Relaxed structures: La3Pt4Ga4

In La3Pt4Ga4, one Pt atom in 12 (6-fold site) was replaced by Zn or Pd. All runs used one cell of 33 atoms, in which the atoms and the lattice relaxed.

La3Pt4Ga4 (C2/m), relaxed in r2SCAN:
{"group": "C2/m", "cell": {"a": 8.49, "b": 14.451, "c": 4.231, "beta": 119.83}, "sites": [["Ga", "8j", 0.1935, 0.175, 0.6932], ["La", "2a", 0, 0, 0], ["La", "4h", 0, 0.3752, 0.5], ["Pt", "4g", 0, 0.2159, 0], ["Pt", "4i", 0.2082, 0.5, 0.2081]]}

La3Pt4Ga4 (C2/m), relaxed in PBEsol:
{"group": "C2/m", "cell": {"a": 8.399, "b": 14.304, "c": 4.209, "beta": 120.01}, "sites": [["Ga", "8j", 0.1948, 0.1748, 0.6944], ["La", "2a", 0, 0, 0], ["La", "4h", 0, 0.3754, 0.5], ["Pt", "4g", 0, 0.2157, 0], ["Pt", "4i", 0.2059, 0.5, 0.2058]]}

La3Pt4Ga4 (C2/m), relaxed in HSE06:
{"group": "C2/m", "cell": {"a": 8.504, "b": 14.399, "c": 4.236, "beta": 119.8}, "sites": [["Ga", "8j", 0.1944, 0.1753, 0.6938], ["La", "2a", 0, 0, 0], ["La", "4h", 0, 0.3748, 0.5], ["Pt", "4g", 0, 0.2153, 0], ["Pt", "4i", 0.2067, 0.5, 0.2065]]}

Zn substituting for Pt (6-fold site) in La3Pt4Ga4 (C2/m), 1 in 12, relaxed in r2SCAN:
33
Lattice="-2.1209 -3.6415 -7.3058 2.1209 3.6415 -7.3058 8.4794 -7.2805 0" pbc="T T T"
La 4.222 -3.655 -12.785
Ga 6.388 -5.886 -12.082
Ga 2.117 -1.406 -12.043
Pt 0.005 0.004 -11.446
Pt 2.124 -3.697 -10.461
Pt 6.36 -3.64 -10.481
Ga 8.5 -5.042 -9.863
Ga 0.038 -2.242 -9.853
Ga 4.219 -2.238 -9.863
Ga 4.259 -5.051 -9.824
La 6.383 -7.298 -9.126
La 2.12 0 -9.114
La 6.36 -3.64 -7.368
Pt 4.227 -8.784 -7.293
Pt 4.252 -5.779 -7.293
Pt 8.479 -5.756 -7.318
La -2.115 -3.635 -7.304
La 2.113 -3.647 -7.304
Pt 0.007 -1.513 -7.292
Pt 4.241 -1.524 -7.318
Pt 4.233 1.514 -7.292
La 6.377 -7.267 -5.479
La 2.12 0 -5.481
Ga 4.211 -5.035 -4.776
Ga 8.508 -5.026 -4.783
Ga 4.212 -2.254 -4.783
Ga 0.003 -2.235 -4.738
Pt 2.114 -3.644 -4.14
Zn 6.36 -3.64 -4.147
Pt 8.475 -7.224 -3.155
Ga 6.34 -5.871 -2.518
Ga 2.081 -1.398 -2.548
La 4.215 -3.623 -1.82

Zn substituting for Pt (6-fold site) in La3Pt4Ga4 (C2/m), 1 in 12, relaxed in PBEsol:
33
Lattice="-2.1098 -3.5996 -7.2226 2.1098 3.5996 -7.2226 8.4344 -7.1963 0" pbc="T T T"
La 4.201 -3.609 -12.647
Ga 6.348 -5.808 -11.945
Ga 2.107 -1.402 -11.908
Pt 0.005 0.002 -11.317
Pt 6.326 -3.598 -10.363
Pt 2.114 -3.651 -10.339
Ga 4.236 -5.002 -9.713
Ga 8.453 -4.993 -9.748
Ga 0.035 -2.206 -9.737
Ga 4.199 -2.202 -9.748
La 6.349 -7.212 -9.02
La 2.109 0 -9.008
La 6.326 -3.598 -7.286
Pt 4.204 -8.669 -7.212
Pt 4.229 -5.725 -7.212
Pt 8.433 -5.704 -7.232
La -2.106 -3.594 -7.219
La 2.104 -3.604 -7.219
Pt 0.007 -1.483 -7.209
Pt 4.22 -1.491 -7.232
Pt 4.211 1.484 -7.209
La 6.341 -7.186 -5.424
La 2.109 0 -5.422
Ga 4.195 -4.987 -4.722
Ga 8.456 -4.979 -4.728
Ga 0.001 -2.197 -4.686
Ga 4.196 -2.216 -4.728
Pt 2.104 -3.601 -4.095
Zn 6.326 -3.598 -4.099
Pt 8.429 -7.144 -3.116
Ga 6.307 -5.793 -2.49
Ga 2.073 -1.393 -2.515
La 4.193 -3.583 -1.797

Zn substituting for Pt (6-fold site) in La3Pt4Ga4 (C2/m), 1 in 12, relaxed in HSE06:
33
Lattice="-2.1255 -3.6454 -7.2892 2.1255 3.6454 -7.2892 8.4948 -7.2865 0" pbc="T T T"
La 4.223 -3.668 -12.75
Ga 6.414 -5.877 -12.048
Ga 2.121 -1.416 -12.009
Pt 0.008 0.005 -11.425
Pt 6.372 -3.643 -10.453
Pt 2.127 -3.705 -10.431
Ga 4.266 -5.051 -9.797
Ga 8.518 -5.055 -9.85
Ga 0.038 -2.238 -9.84
Ga 4.225 -2.23 -9.85
La 6.395 -7.306 -9.107
La 2.124 0.001 -9.098
La 6.372 -3.643 -7.363
Pt 4.235 -8.783 -7.274
Pt 4.257 -5.793 -7.274
Pt 8.496 -5.769 -7.302
La 2.116 -3.651 -7.287
La -2.118 -3.638 -7.287
Pt 0.009 -1.507 -7.276
Pt 4.248 -1.516 -7.302
Pt 4.24 1.508 -7.276
La 6.395 -7.263 -5.461
La 2.124 0.001 -5.469
Ga 4.204 -5.053 -4.759
Ga 8.539 -5.036 -4.768
Ga 4.205 -2.249 -4.768
Ga 0.003 -2.228 -4.719
Pt 2.115 -3.649 -4.136
Zn 6.372 -3.643 -4.146
Pt 8.491 -7.226 -3.142
Ga 2.085 -1.406 -2.551
Ga 6.351 -5.88 -2.508
La 4.223 -3.624 -1.818

Pd substituting for Pt (6-fold site) in La3Pt4Ga4 (C2/m), 1 in 12, relaxed in r2SCAN:
33
Lattice="-2.1187 -3.6862 -7.2168 2.1187 3.6862 -7.2168 8.4642 -7.3661 0" pbc="T T T"
La 4.228 -3.682 -12.628
Ga 6.35 -5.94 -11.909
Ga 2.114 -1.424 -11.911
Pt 0.003 0.005 -11.317
Pt 2.111 -3.682 -10.331
Pt 6.349 -3.682 -10.328
Ga 4.23 -5.106 -9.743
Ga 8.47 -5.103 -9.737
Ga -0.001 -2.258 -9.745
Ga 4.228 -2.261 -9.737
La 6.354 -7.364 -9.017
La 2.117 0.001 -9.018
La 6.345 -11.049 -7.216
Pt 4.226 -8.899 -7.219
Pt 4.234 -5.837 -7.219
Pt 8.461 -5.829 -7.212
La 2.116 -3.687 -7.216
La 6.349 -3.682 -7.228
Pt 0 -1.533 -7.219
Pt 4.238 -1.535 -7.212
Pt 4.234 1.535 -7.219
La 6.352 -7.368 -5.411
La 2.117 0.001 -5.42
Ga 4.23 -5.111 -4.692
Ga 8.473 -5.107 -4.686
Ga 0.001 -2.261 -4.694
Ga 4.225 -2.257 -4.686
Pt 2.112 -3.689 -4.101
Pd 6.349 -3.682 -4.113
Pt 0.004 -0.002 -3.114
Ga 6.349 -5.944 -2.526
Ga 2.117 -1.426 -2.529
La 4.226 -3.686 -1.8

Pd substituting for Pt (6-fold site) in La3Pt4Ga4 (C2/m), 1 in 12, relaxed in PBEsol:
33
Lattice="-2.1076 -3.6385 -7.1455 2.1076 3.6385 -7.1455 8.4196 -7.2706 0" pbc="T T T"
La 4.208 -3.631 -12.508
Ga 6.311 -5.856 -11.794
Ga 2.104 -1.414 -11.794
Pt 8.42 -7.267 -11.208
Pt 2.101 -3.636 -10.226
Pt 6.316 -3.634 -10.226
Ga 4.209 -5.055 -9.649
Ga 8.425 -5.046 -9.639
Ga -0.001 -2.22 -9.645
Ga 4.206 -2.222 -9.639
La 6.322 -7.269 -8.923
La 2.106 0.001 -8.925
La 6.316 -3.634 -7.157
La 6.31 -10.907 -7.145
Pt 4.203 -8.768 -7.149
Pt 4.213 -5.777 -7.149
Pt 8.417 -5.771 -7.141
La 2.106 -3.639 -7.145
Pt 0.001 -1.497 -7.146
Pt 4.214 -1.498 -7.141
Pt 4.211 1.499 -7.146
La 6.316 -7.276 -5.362
La 2.106 0.001 -5.367
Ga 4.213 -5.051 -4.649
Ga 8.423 -5.048 -4.643
Ga 0 -2.222 -4.648
Ga 4.209 -2.22 -4.643
Pt 2.103 -3.64 -4.062
Pd 6.316 -3.634 -4.074
Pt 0.003 -0.001 -3.08
Ga 6.314 -5.852 -2.503
Ga 2.105 -1.417 -2.499
La 4.202 -3.638 -1.778

Pd substituting for Pt (6-fold site) in La3Pt4Ga4 (C2/m), 1 in 12, relaxed in HSE06:
33
Lattice="-2.1211 -3.6948 -7.192 2.1211 3.6948 -7.192 8.4721 -7.3824 0" pbc="T T T"
La 4.229 -3.689 -12.579
Ga 6.355 -5.943 -11.862
Ga 2.116 -1.432 -11.866
Pt 8.472 -7.376 -11.286
Pt 2.113 -3.69 -10.289
Pt 6.355 -3.69 -10.286
Ga 4.235 -5.12 -9.712
Ga 8.479 -5.121 -9.708
Ga -0.002 -2.258 -9.718
Ga 4.231 -2.259 -9.708
La 6.36 -7.38 -8.99
La 2.119 0.001 -8.994
La 6.349 -11.073 -7.192
Pt 4.229 -8.907 -7.194
Pt 4.239 -5.862 -7.194
Pt 8.468 -5.854 -7.186
La 2.119 -3.696 -7.192
La 6.355 -3.69 -7.206
Pt 0.001 -1.526 -7.195
Pt 4.242 -1.526 -7.186
Pt 4.237 1.528 -7.195
La 6.36 -7.386 -5.387
La 2.119 0.001 -5.397
Ga 4.234 -5.132 -4.67
Ga 8.483 -5.128 -4.663
Ga 0.001 -2.261 -4.674
Ga 4.227 -2.252 -4.663
Pt 2.117 -3.699 -4.094
Pd 6.355 -3.69 -4.11
Pt 0.004 -0.002 -3.097
Ga 6.354 -5.955 -2.52
Ga 2.119 -1.435 -2.526
La 4.229 -3.695 -1.798
